Relaxed crystal structures

HgSe (F-43m), relaxed in HSEsol:
{"group": "F-43m", "cell": {"a": 6.098}, "sites": [["Hg", "4a", 0, 0, 0], ["Se", "4c", 0.25, 0.25, 0.25]]}
